Relaxed structures: P4/mmm CoPt(101) on P63/mmc Mg(0001)

2 cells of CoPt(101) on 3 of Mg(0001), with [11-1] along [1-100]; the film is strained by +3.0% and +1.8% in the plane and −2.7% along its normal. The learned potential PET-MAD placed the film on the substrate, for up to three pairs of terminations. DFT then relaxed up to 6 Å on each side of the interface, with the rest of the substrate held and the rest of the film rigid, and the same atoms of each slab alone.

The interface (12 Co, 15 Mg and 12 Pt atoms), relaxed in r2SCAN+rVV10:
39
Lattice="0 5.4417 0 -4.7126 -2.7208 0 0 0 38.4" pbc="T T F"
Mg -3.142 -1.814 7.661
Mg -1.571 0.907 7.661
Mg 0 3.628 7.661
Mg -4.711 -0.908 10.278
Mg -3.14 1.813 10.278
Mg -1.57 4.534 10.278
Mg -3.142 -1.814 12.875
Mg -1.571 0.907 12.875
Mg 0 3.628 12.875
Mg -1.574 -0.885 15.42
Mg -3.16 1.804 15.426
Mg -0.024 1.822 15.38
Mg -3.176 -1.808 17.898
Mg -0.102 3.514 18.018
Mg -1.551 0.985 18.054
Pt -4.404 -1.147 20.079
Pt -2.032 2.856 20.078
Co -2.043 -0.011 20.357
Co -4.392 1.576 20.361
Co -2.876 -1.257 22.334
Co -0.5 2.868 22.322
Pt -0.458 0.201 22.375
Pt -2.823 1.53 22.364
Pt -3.637 0.088 24.465
Co -1.285 1.465 24.485
Co -3.651 2.794 24.508
Pt -1.286 4.174 24.46
Pt -4.441 -1.29 26.607
Co -2.085 0.07 26.607
Co -4.441 1.43 26.607
Pt -2.085 2.791 26.607
Co -2.89 -1.323 28.717
Pt -0.533 0.037 28.717
Pt -2.89 1.398 28.717
Co -0.533 2.758 28.717
Pt -3.694 0.004 30.828
Co -1.338 1.365 30.828
Co -3.694 2.725 30.828
Pt -1.338 4.086 30.828

The strained slab of P4/mmm CoPt(101) alone (12 Co and 12 Pt atoms), relaxed in r2SCAN+rVV10:
24
Lattice="0 5.4417 0 -4.7126 -2.7208 0 0 0 24" pbc="T T F"
Pt -4.371 -1.141 6.678
Co -2.075 0.151 6.738
Pt -2.008 2.946 6.673
Co -4.433 1.497 6.762
Co -2.84 -1.238 8.782
Pt -0.48 0.133 8.81
Pt -2.84 1.487 8.802
Co -0.512 2.809 8.796
Pt -3.652 0.091 10.923
Co -1.293 1.461 10.919
Co -3.648 2.806 10.933
Pt -1.295 4.177 10.927
Pt -4.456 -1.301 13.055
Co -2.1 0.059 13.055
Co -4.456 1.42 13.055
Pt -2.1 2.78 13.055
Co -2.905 -1.334 15.165
Pt -0.548 0.026 15.165
Pt -2.905 1.387 15.165
Co -0.548 2.747 15.165
Pt -3.709 -0.007 17.275
Co -1.353 1.354 17.275
Co -3.709 2.714 17.275
Pt -1.353 4.075 17.275
